Relaxed structures: P-6m2 NbN(10-10) on I-42d CdGeAs2(100)

8 cells of NbN(10-10) on 1 of CdGeAs2(100), with [1-210] along [010]; the film is strained by +1.1% and −2.0% in the plane and +0.2% along its normal. The learned potential PET-MAD placed the film on the substrate, for up to three pairs of terminations. DFT then relaxed up to 6 Å on each side of the interface, with the rest of the substrate held and the rest of the film rigid, and the same atoms of each slab alone.

The interface (32 As, 16 Cd, 16 Ge, 40 N and 40 Nb atoms), relaxed in r2SCAN+rVV10:
144
Lattice="5.96 0 0 0 11.2657 0 0 0 50.4" pbc="T T F"
As 4.866 0.452 7.337
As 0.744 10.051 7.545
Ge 2.952 11.015 8.891
Ge 5.455 8.421 8.994
Cd 5.536 2.296 9.072
Cd 3.569 6.512 9.181
As 1.783 1.492 10.21
As 1.208 7.091 10.216
As 4.446 4.28 10.429
As 4.308 9.88 10.556
Cd 0.122 0.12 11.801
Ge 2.983 2.848 11.814
Ge 0.046 5.62 11.789
Cd 2.813 8.306 11.924
As 1.49 4.225 13.146
As 4.299 1.408 13.317
As 4.641 7.041 13.317
As 1.49 9.857 13.488
Ge 2.98 0 14.807
Cd 0 2.816 14.807
Cd 2.98 5.633 14.807
Ge 0 8.449 14.807
As 4.47 9.857 16.126
As 1.661 1.408 16.297
As 1.319 7.041 16.297
As 4.47 4.225 16.468
Cd 0 0 17.787
Ge 2.98 2.816 17.787
Ge 0 5.633 17.787
Cd 2.98 8.449 17.787
As 1.49 4.225 19.106
As 4.299 1.408 19.277
As 4.641 7.041 19.277
As 1.49 9.857 19.448
Ge 2.98 0 20.767
Cd 0 2.816 20.767
Cd 2.98 5.633 20.767
Ge 0 8.449 20.767
As 4.47 9.857 22.086
As 1.661 1.408 22.257
As 1.319 7.041 22.257
As 4.47 4.225 22.428
Cd 0 0 23.747
Ge 2.98 2.816 23.747
Ge 0 5.633 23.747
Cd 2.98 8.449 23.747
As 1.49 4.225 25.066
As 4.299 1.408 25.237
As 4.641 7.041 25.237
As 1.49 9.857 25.408
Cd 0.168 2.643 26.648
Cd 2.877 5.777 26.678
Ge 2.976 11.234 26.716
Ge 5.917 8.516 26.774
As 4.55 4.243 27.954
As 4.489 10.03 28.196
As 1.723 1.308 28.274
As 1.411 7.257 28.267
Ge 3.508 2.599 29.433
Ge 0.118 5.506 29.357
Cd 5.492 0.777 29.856
Cd 2.756 8.911 29.931
As 1.436 3.572 30.407
As 4.215 6.542 30.511
N 2.054 9.636 32.141
N 2.053 1.177 32.229
N 5.048 1.153 32.194
N 2.002 4.032 32.174
N 4.983 6.852 32.249
N 5.018 9.655 32.215
N 5.016 4.014 32.253
N 1.983 6.86 32.257
Nb 3.55 2.59 32.836
Nb 0.534 2.59 32.866
Nb 0.533 5.436 32.899
Nb 3.523 5.428 32.87
Nb 0.558 8.261 32.867
Nb 3.514 8.264 32.901
Nb 0.557 11.051 32.86
Nb 3.531 11.059 32.853
N 0.543 1.198 34.589
N 3.53 1.201 34.579
N 0.543 4.013 34.591
N 3.507 4.004 34.581
N 0.526 6.832 34.596
N 3.517 6.834 34.599
N 0.55 9.653 34.585
N 3.517 9.653 34.593
Nb 2.032 2.605 35.436
Nb 5.005 2.607 35.438
Nb 2.022 5.422 35.444
Nb 5 5.421 35.444
Nb 2.026 8.241 35.445
Nb 5.007 8.243 35.445
Nb 2.034 11.06 35.439
Nb 5.014 11.058 35.438
N 2.029 1.199 37.151
N 5.009 1.199 37.151
N 2.029 4.016 37.151
N 5.009 4.016 37.151
N 2.029 6.832 37.151
N 5.009 6.832 37.151
N 2.029 9.648 37.151
N 5.009 9.648 37.151
Nb 0.536 2.608 38.001
Nb 3.516 2.608 38.001
Nb 0.536 5.424 38.001
Nb 3.516 5.424 38.001
Nb 0.536 8.241 38.001
Nb 3.516 8.241 38.001
Nb 0.536 11.057 38.001
Nb 3.516 11.057 38.001
N 0.535 1.2 39.711
N 3.515 1.2 39.711
N 0.535 4.016 39.711
N 3.515 4.016 39.711
N 0.535 6.833 39.711
N 3.515 6.833 39.711
N 0.535 9.649 39.711
N 3.515 9.649 39.711
Nb 2.025 2.608 40.569
Nb 5.005 2.608 40.569
Nb 2.025 5.425 40.569
Nb 5.005 5.425 40.569
Nb 2.025 8.241 40.569
Nb 5.005 8.241 40.569
Nb 2.025 11.057 40.569
Nb 5.005 11.057 40.569
N 2.026 1.199 42.26
N 5.005 1.199 42.26
N 2.026 4.016 42.26
N 5.005 4.016 42.26
N 2.026 6.832 42.26
N 5.005 6.832 42.26
N 2.026 9.649 42.26
N 5.005 9.649 42.26
Nb 0.536 2.612 43.103
Nb 3.516 2.612 43.103
Nb 0.536 5.428 43.103
Nb 3.516 5.428 43.103
Nb 0.536 8.245 43.103
Nb 3.516 8.245 43.103
Nb 0.536 11.061 43.103
Nb 3.516 11.061 43.103

The slab of I-42d CdGeAs2(100) alone (32 As, 16 Cd and 16 Ge atoms), relaxed in r2SCAN+rVV10:
64
Lattice="5.96 0 0 0 11.2657 0 0 0 38.4" pbc="T T F"
As 4.866 0.452 7.263
As 0.744 10.051 7.47
Ge 2.952 11.015 8.817
Ge 5.455 8.421 8.919
Cd 5.536 2.296 8.998
Cd 3.569 6.512 9.106
As 1.783 1.492 10.135
As 1.208 7.091 10.142
As 4.446 4.28 10.355
As 4.308 9.88 10.481
Cd 0.122 0.12 11.726
Ge 2.983 2.848 11.74
Ge 0.046 5.62 11.714
Cd 2.813 8.306 11.849
As 1.49 4.225 13.072
As 4.299 1.408 13.243
As 4.641 7.041 13.243
As 1.49 9.857 13.413
Ge 2.98 0 14.733
Cd 0 2.816 14.733
Cd 2.98 5.633 14.733
Ge 0 8.449 14.733
As 4.47 9.857 16.052
As 1.661 1.408 16.223
As 1.319 7.041 16.223
As 4.47 4.225 16.393
Cd 0 0 17.713
Ge 2.98 2.816 17.713
Ge 0 5.633 17.713
Cd 2.98 8.449 17.713
As 1.49 4.225 19.032
As 4.299 1.408 19.203
As 4.641 7.041 19.203
As 1.49 9.857 19.373
Ge 2.98 0 20.693
Cd 0 2.816 20.693
Cd 2.98 5.633 20.693
Ge 0 8.449 20.693
As 4.47 9.857 22.012
As 1.661 1.408 22.183
As 1.319 7.041 22.183
As 4.47 4.225 22.354
Cd 0 0 23.673
Ge 2.98 2.816 23.673
Ge 0 5.633 23.673
Cd 2.98 8.449 23.673
As 1.49 4.225 24.992
As 4.299 1.408 25.163
As 4.641 7.041 25.163
As 1.49 9.857 25.334
Cd 0.186 2.653 26.558
Cd 2.869 5.731 26.687
Ge 5.953 8.494 26.658
Ge 2.94 11.243 26.682
As 4.631 4.217 27.934
As 4.486 9.905 28.062
As 1.201 7.121 28.243
As 1.763 1.427 28.265
Cd 5.355 0.875 29.326
Cd 3.399 7.913 29.412
Ge 3.462 2.768 29.474
Ge 0.024 5.401 29.564
As 2.216 4.435 30.909
As 4.088 6.085 31.138

The strained slab of P-6m2 NbN(10-10) alone (40 N and 40 Nb atoms), relaxed in r2SCAN+rVV10:
80
Lattice="5.96 0 0 0 11.2657 0 0 0 24" pbc="T T F"
N 2.035 1.25 6.562
N 5.015 1.25 6.563
N 2.035 4.066 6.563
N 5.015 4.067 6.562
N 2.035 6.883 6.562
N 5.015 6.883 6.563
N 2.035 9.699 6.562
N 5.015 9.699 6.563
Nb 0.545 2.659 7.169
Nb 3.526 2.659 7.169
Nb 0.546 5.475 7.169
Nb 3.526 5.475 7.169
Nb 0.546 8.291 7.169
Nb 3.526 8.291 7.169
Nb 0.546 11.108 7.169
Nb 3.526 11.108 7.169
N 0.546 1.25 8.928
N 3.526 1.25 8.928
N 0.546 4.066 8.928
N 3.526 4.066 8.928
N 0.546 6.883 8.928
N 3.526 6.883 8.929
N 0.546 9.699 8.928
N 3.526 9.699 8.929
Nb 2.036 2.658 9.779
Nb 5.016 2.658 9.779
Nb 2.036 5.474 9.779
Nb 5.016 5.474 9.779
Nb 2.036 8.291 9.779
Nb 5.016 8.291 9.779
Nb 2.036 11.107 9.779
Nb 5.016 11.107 9.779
N 2.038 1.25 11.498
N 5.018 1.25 11.498
N 2.038 4.066 11.498
N 5.018 4.066 11.498
N 2.038 6.882 11.498
N 5.018 6.882 11.498
N 2.038 9.699 11.498
N 5.018 9.699 11.498
Nb 0.544 2.658 12.348
Nb 3.525 2.658 12.348
Nb 0.544 5.474 12.348
Nb 3.525 5.474 12.348
Nb 0.544 8.291 12.348
Nb 3.525 8.291 12.348
Nb 0.544 11.107 12.348
Nb 3.525 11.107 12.348
N 0.543 1.25 14.058
N 3.523 1.25 14.058
N 0.543 4.067 14.058
N 3.523 4.067 14.058
N 0.543 6.883 14.058
N 3.523 6.883 14.058
N 0.543 9.7 14.058
N 3.523 9.7 14.058
Nb 2.033 2.658 14.916
Nb 5.013 2.658 14.916
Nb 2.033 5.475 14.916
Nb 5.013 5.475 14.916
Nb 2.033 8.291 14.916
Nb 5.013 8.291 14.916
Nb 2.033 11.108 14.916
Nb 5.013 11.108 14.916
N 2.034 1.25 16.607
N 5.014 1.25 16.607
N 2.034 4.066 16.607
N 5.014 4.066 16.607
N 2.034 6.883 16.607
N 5.014 6.883 16.607
N 2.034 9.699 16.607
N 5.014 9.699 16.607
Nb 0.544 2.662 17.45
Nb 3.524 2.662 17.45
Nb 0.544 5.478 17.45
Nb 3.524 5.478 17.45
Nb 0.544 8.295 17.45
Nb 3.524 8.295 17.45
Nb 0.544 11.111 17.45
Nb 3.524 11.111 17.45

The interface (32 As, 16 Cd, 16 Ge, 40 N and 40 Nb atoms), relaxed in r2SCAN+rVV10:
144
Lattice="5.96 0 0 0 11.2657 0 0 0 50.4" pbc="T T F"
Ge 2.378 1.925 7.039
Cd 3.03 8.522 8.386
As 4.957 6.931 8.608
As 2.223 3.547 8.765
As 3.95 1.732 8.922
As 1.205 10.197 8.931
Cd 3.168 5.803 10.224
Ge 5.889 8.477 10.243
Cd 0.104 2.871 10.27
Ge 2.9 0.016 10.372
As 4.443 9.884 11.643
As 1.324 7.047 11.73
As 1.615 1.415 11.864
As 4.479 4.24 11.922
Cd 0 0 13.272
Ge 2.98 2.816 13.272
Ge 0 5.633 13.272
Cd 2.98 8.449 13.272
As 1.49 4.225 14.591
As 4.299 1.408 14.762
As 4.641 7.041 14.762
As 1.49 9.857 14.933
Ge 2.98 0 16.252
Cd 0 2.816 16.252
Cd 2.98 5.633 16.252
Ge 0 8.449 16.252
As 4.47 9.857 17.571
As 1.661 1.408 17.742
As 1.319 7.041 17.742
As 4.47 4.225 17.913
Cd 0 0 19.232
Ge 2.98 2.816 19.232
Ge 0 5.633 19.232
Cd 2.98 8.449 19.232
As 1.49 4.225 20.551
As 4.299 1.408 20.722
As 4.641 7.041 20.722
As 1.49 9.857 20.893
Ge 2.98 0 22.212
Cd 0 2.816 22.212
Cd 2.98 5.633 22.212
Ge 0 8.449 22.212
As 4.47 9.857 23.531
As 1.661 1.408 23.702
As 1.319 7.041 23.702
As 4.47 4.225 23.873
Cd 0 0 25.192
Ge 2.98 2.816 25.192
Ge 0 5.633 25.192
Cd 2.98 8.449 25.192
As 1.486 4.229 26.538
As 4.311 1.404 26.665
As 4.628 7.006 26.665
As 1.468 9.862 26.758
Ge 5.945 8.476 28.09
Ge 2.925 11.258 28.13
Cd 0.023 2.764 28.239
Cd 2.99 5.637 28.256
As 4.217 9.604 29.433
As 1.979 1.61 29.658
As 1.483 7.358 29.703
As 4.339 4.072 29.963
Cd 0.021 0.045 30.201
Ge 5.882 5.732 30.444
N 0.005 5.69 32.355
N 2.978 0.025 32.538
N 5.934 0.032 32.509
N 0 2.834 32.532
N 2.941 5.683 32.502
N 5.934 8.497 32.545
N 2.945 2.852 32.58
N 2.975 8.486 32.582
Nb 4.425 4.237 33.043
Nb 1.483 1.45 33.107
Nb 1.493 4.242 33.144
Nb 1.504 7.103 33.115
Nb 4.437 7.106 33.144
Nb 4.449 9.891 33.142
Nb 4.451 1.444 33.161
Nb 1.482 9.89 33.161
N 4.463 5.669 34.841
N 1.471 0.036 34.877
N 4.458 0.04 34.887
N 1.473 2.857 34.886
N 4.454 2.851 34.877
N 1.464 5.669 34.858
N 1.475 8.488 34.889
N 4.454 8.484 34.893
Nb 2.964 1.446 35.729
Nb 5.944 1.447 35.729
Nb 2.967 4.264 35.714
Nb 5.938 4.262 35.714
Nb 2.964 7.074 35.722
Nb 5.942 7.076 35.722
Nb 2.962 9.895 35.733
Nb 5.947 9.895 35.733
N 2.965 0.037 37.44
N 5.945 0.037 37.44
N 2.965 2.853 37.44
N 5.945 2.853 37.44
N 2.965 5.67 37.44
N 5.945 5.67 37.44
N 2.965 8.486 37.44
N 5.945 8.486 37.44
Nb 1.472 1.445 38.291
Nb 4.452 1.445 38.291
Nb 1.472 4.262 38.291
Nb 4.452 4.262 38.291
Nb 1.472 7.078 38.291
Nb 4.452 7.078 38.291
Nb 1.472 9.895 38.291
Nb 4.452 9.895 38.291
N 1.471 0.038 40.001
N 4.451 0.038 40.001
N 1.471 2.854 40.001
N 4.451 2.854 40.001
N 1.471 5.67 40.001
N 4.451 5.67 40.001
N 1.471 8.487 40.001
N 4.451 8.487 40.001
Nb 2.961 1.446 40.858
Nb 5.941 1.446 40.858
Nb 2.961 4.262 40.858
Nb 5.941 4.262 40.858
Nb 2.961 7.079 40.858
Nb 5.941 7.079 40.858
Nb 2.961 9.895 40.858
Nb 5.941 9.895 40.858
N 2.962 0.037 42.55
N 5.942 0.037 42.55
N 2.962 2.853 42.55
N 5.942 2.853 42.55
N 2.962 5.67 42.55
N 5.942 5.67 42.55
N 2.962 8.486 42.55
N 5.942 8.486 42.55
Nb 1.472 1.449 43.392
Nb 4.452 1.449 43.392
Nb 1.472 4.266 43.392
Nb 4.452 4.266 43.392
Nb 1.472 7.082 43.392
Nb 4.452 7.082 43.392
Nb 1.472 9.899 43.392
Nb 4.452 9.899 43.392

The slab of I-42d CdGeAs2(100) alone (32 As, 16 Cd and 16 Ge atoms), relaxed in r2SCAN+rVV10:
64
Lattice="5.96 0 0 0 11.2657 0 0 0 38.4" pbc="T T F"
Ge 2.378 1.925 7.013
Cd 3.03 8.522 8.36
As 4.957 6.931 8.582
As 2.223 3.547 8.738
As 3.95 1.732 8.896
As 1.205 10.197 8.904
Cd 0.104 2.871 10.244
Cd 3.168 5.803 10.198
Ge 5.889 8.477 10.217
Ge 2.9 0.016 10.346
As 4.443 9.884 11.616
As 1.324 7.047 11.704
As 1.615 1.415 11.838
As 4.479 4.24 11.896
Cd 0 0 13.245
Ge 2.98 2.816 13.245
Ge 0 5.633 13.245
Cd 2.98 8.449 13.245
As 1.49 4.225 14.565
As 4.299 1.408 14.735
As 4.641 7.041 14.735
As 1.49 9.857 14.906
Ge 2.98 0 16.225
Cd 0 2.816 16.225
Cd 2.98 5.633 16.225
Ge 0 8.449 16.225
As 4.47 9.857 17.544
As 1.661 1.408 17.715
As 1.319 7.041 17.715
As 4.47 4.225 17.886
Cd 0 0 19.205
Ge 2.98 2.816 19.205
Ge 0 5.633 19.205
Cd 2.98 8.449 19.205
As 1.49 4.225 20.524
As 4.299 1.408 20.695
As 4.641 7.041 20.695
As 1.49 9.857 20.866
Ge 2.98 0 22.185
Cd 0 2.816 22.185
Cd 2.98 5.633 22.185
Ge 0 8.449 22.185
As 4.47 9.857 23.505
As 1.661 1.408 23.675
As 1.319 7.041 23.675
As 4.47 4.225 23.846
Cd 0 0 25.165
Ge 2.98 2.816 25.165
Ge 0 5.633 25.165
Cd 2.98 8.449 25.165
As 1.508 4.214 26.52
As 4.596 7.035 26.578
As 4.295 1.4 26.708
As 1.454 9.827 26.793
Ge 5.876 8.425 28.064
Cd 0.198 2.621 28.188
Cd 3.112 5.563 28.182
Ge 2.9 11.232 28.185
As 0.968 6.719 29.545
As 4.186 9.526 29.502
As 5.241 4.897 29.717
As 1.982 1.512 29.839
Cd 0.06 11.183 30.069
Ge 5.181 6.654 31.316
